Relaxed structures: Fm-3m NbN(100) on Fm-3m TaN(100)

1 cell of NbN(100) on 1 of TaN(100), with [01-1] along [011]; the film is strained by −0.4% and −0.4% in the plane and +0.4% along its normal. The learned potential PET-MAD placed the film on the substrate, for up to three pairs of terminations. DFT then relaxed up to 6 Å on each side of the interface, with the rest of the substrate held and the rest of the film rigid, and the same atoms of each slab alone.

The interface (12 N, 6 Nb and 6 Ta atoms), relaxed in r2SCAN+rVV10:
24
Lattice="3.1032 0 0 0 3.1032 0 0 0 38.4" pbc="T T F"
N 2.826 3.003 6.765
Ta 1.272 1.448 7.126
Ta 2.865 3.025 9.051
N 1.314 1.476 9.302
N 2.802 3.011 11.306
Ta 1.259 1.462 11.517
Ta 0.016 0.121 13.49
N 1.56 1.667 13.785
N 3.04 0.049 15.725
Ta 1.48 1.593 16.017
Ta 0.071 0.189 18.006
N 1.624 1.738 18.255
N 0.015 0.112 20.207
Nb 1.55 1.642 20.523
Nb 0.16 0.395 22.484
N 1.715 1.931 22.71
N 0.169 0.264 24.725
Nb 1.723 1.79 24.929
Nb 3.034 0.562 27.018
N 1.482 2.114 27.018
N 3.035 0.563 29.184
Nb 1.483 2.114 29.377
Nb 3.04 0.561 31.3
N 1.49 2.114 31.578

The strained slab of Fm-3m NbN(100) alone (6 N and 6 Nb atoms), relaxed in r2SCAN+rVV10:
12
Lattice="3.1032 0 0 0 3.1032 0 0 0 25.6" pbc="T T F"
N 2.675 0.456 7.035
Nb 1.121 2.01 7.386
Nb 2.737 0.416 9.334
N 1.188 1.964 9.52
N 2.695 0.487 11.581
Nb 1.125 2.057 11.849
Nb 2.999 0.219 13.906
N 1.447 1.77 13.906
N 3 0.22 16.072
Nb 1.448 1.771 16.265
Nb 3.005 0.218 18.188
N 1.455 1.771 18.466
